Relaxed structures from a DFT study of the reaction SiH3(g) + H* → SiH4(g) (abstraction by a radical) at a surface Ge atom next to Si on H-covered Si(001)-2×1

They can include metastable forms and reference structures, such as a clean host or a free molecule. Learned potentials proposed many of the starting structures, and made any amorphous part.

A slab (GeH51Si112, net moment 1 μB), relaxed in r2SCAN+rVV10 with the first 64 atoms held:
164
Lattice="15.3748 0 0 0 15.3748 0 0 0 27.5" pbc="T T F"
H 1.922 0.789 6
H 5.766 0.789 6
H 9.609 0.789 6
H 13.453 0.789 6
H 1.922 3.055 6
H 5.766 3.055 6
H 9.609 3.055 6
H 13.453 3.055 6
H 1.922 4.633 6
H 5.766 4.633 6
H 9.609 4.633 6
H 13.453 4.633 6
H 1.922 6.899 6
H 5.766 6.899 6
H 9.609 6.899 6
H 13.453 6.899 6
H 1.922 8.476 6
H 5.766 8.476 6
H 9.609 8.476 6
H 13.453 8.476 6
H 1.922 10.742 6
H 5.766 10.742 6
H 9.609 10.742 6
H 13.453 10.742 6
H 1.922 12.32 6
H 5.766 12.32 6
H 9.609 12.32 6
H 13.453 12.32 6
H 1.922 14.586 6
H 5.766 14.586 6
H 9.609 14.586 6
H 13.453 14.586 6
Si 1.922 1.922 6.968
Si 5.766 1.922 6.968
Si 9.609 1.922 6.968
Si 13.453 1.922 6.968
Si 1.922 5.766 6.968
Si 5.766 5.766 6.968
Si 9.609 5.766 6.968
Si 13.453 5.766 6.968
Si 1.922 9.609 6.968
Si 5.766 9.609 6.968
Si 9.609 9.609 6.968
Si 13.453 9.609 6.968
Si 1.922 13.453 6.968
Si 5.766 13.453 6.968
Si 9.609 13.453 6.968
Si 13.453 13.453 6.968
Si 0 1.922 8.327
Si 3.844 1.922 8.327
Si 7.687 1.922 8.327
Si 11.531 1.922 8.327
Si 0 5.766 8.327
Si 3.844 5.766 8.327
Si 7.687 5.766 8.327
Si 11.531 5.766 8.327
Si 0 9.609 8.327
Si 3.844 9.609 8.327
Si 7.687 9.609 8.327
Si 11.531 9.609 8.327
Si 0 13.453 8.327
Si 3.844 13.453 8.327
Si 7.687 13.453 8.327
Si 11.531 13.453 8.327
Si 3.876 0 9.683
Si 7.654 0 9.684
Si 11.564 0 9.683
Si 15.341 0 9.683
Si 3.876 3.844 9.685
Si 7.655 3.844 9.684
Si 11.564 3.843 9.682
Si 15.343 3.843 9.682
Si 3.878 7.687 9.686
Si 7.655 7.687 9.685
Si 11.563 7.687 9.686
Si 15.345 7.687 9.686
Si 3.876 11.531 9.685
Si 7.655 11.531 9.685
Si 11.563 11.532 9.682
Si 15.342 11.532 9.681
Si 1.921 0.001 10.956
Si 9.61 -0.001 10.957
Si 1.921 3.843 10.958
Si 9.611 3.843 10.958
Si 1.925 7.688 10.963
Si 9.608 7.688 10.963
Si 1.92 11.534 10.957
Si 9.61 11.53 10.959
Si 5.765 0 11.125
Si 13.453 0 11.125
Si 5.766 3.842 11.126
Si 13.453 3.839 11.12
Si 5.768 7.688 11.129
Si 13.453 7.687 11.126
Si 5.766 11.531 11.127
Si 13.453 11.535 11.12
Si 1.922 1.921 12.273
Si 9.61 1.921 12.273
Si 1.921 5.766 12.279
Si 9.61 5.763 12.277
Si 1.919 9.611 12.277
Si 9.607 9.611 12.28
Si 1.92 13.455 12.271
Si 9.609 13.453 12.274
Si 5.765 1.921 12.528
Si 13.453 1.921 12.526
Si 5.769 5.764 12.528
Si 13.453 5.758 12.519
Si 5.768 9.61 12.532
Si 13.452 9.616 12.52
Si 5.765 13.454 12.528
Si 13.453 13.454 12.525
Si 0.109 1.921 13.766
Si 3.734 1.921 13.767
Si 7.797 1.916 13.766
Si 11.423 1.92 13.766
Si 7.798 5.742 13.768
Si 0.102 5.759 13.765
Si 3.741 5.76 13.768
Si 11.429 5.758 13.763
Si 0.102 9.616 13.764
Si 3.738 9.618 13.768
Si 7.796 9.629 13.775
Si 11.428 9.615 13.764
Si 0.108 13.454 13.765
Si 3.732 13.455 13.763
Si 7.797 13.456 13.767
Si 11.422 13.453 13.766
Si 3.09 7.688 14.925
Si 0.717 0 14.986
Si 3.125 0 14.986
Si 8.407 -0.001 14.987
Si 10.815 -0.001 14.986
Si 0.717 3.841 14.988
Si 3.125 3.84 14.989
Si 8.407 3.83 14.99
Si 10.815 3.84 14.988
Si 0.697 7.687 14.977
Ge 8.425 7.683 15.021
Si 10.866 7.686 14.984
Si 0.715 11.534 14.986
Si 3.122 11.538 14.987
Si 8.407 11.543 14.994
Si 10.816 11.533 14.989
H 5.7 9.401 16.253
H 0.181 -0.001 16.379
H 7.871 0 16.381
H 11.351 0 16.38
H 0.181 3.841 16.381
H 3.661 3.84 16.383
H 7.87 3.833 16.383
H 11.353 3.84 16.381
H 0.169 7.687 16.373
H 11.41 7.686 16.374
H 0.179 11.535 16.38
H 7.873 11.544 16.388
H 11.354 11.535 16.381
H 3.656 11.551 16.381
H 3.661 15.373 16.379
H 7.909 7.671 16.467
H 5.405 7.303 17.436
Si 5.408 8.779 17.569
H 4.084 9.243 18.05
H 6.46 9.186 18.534
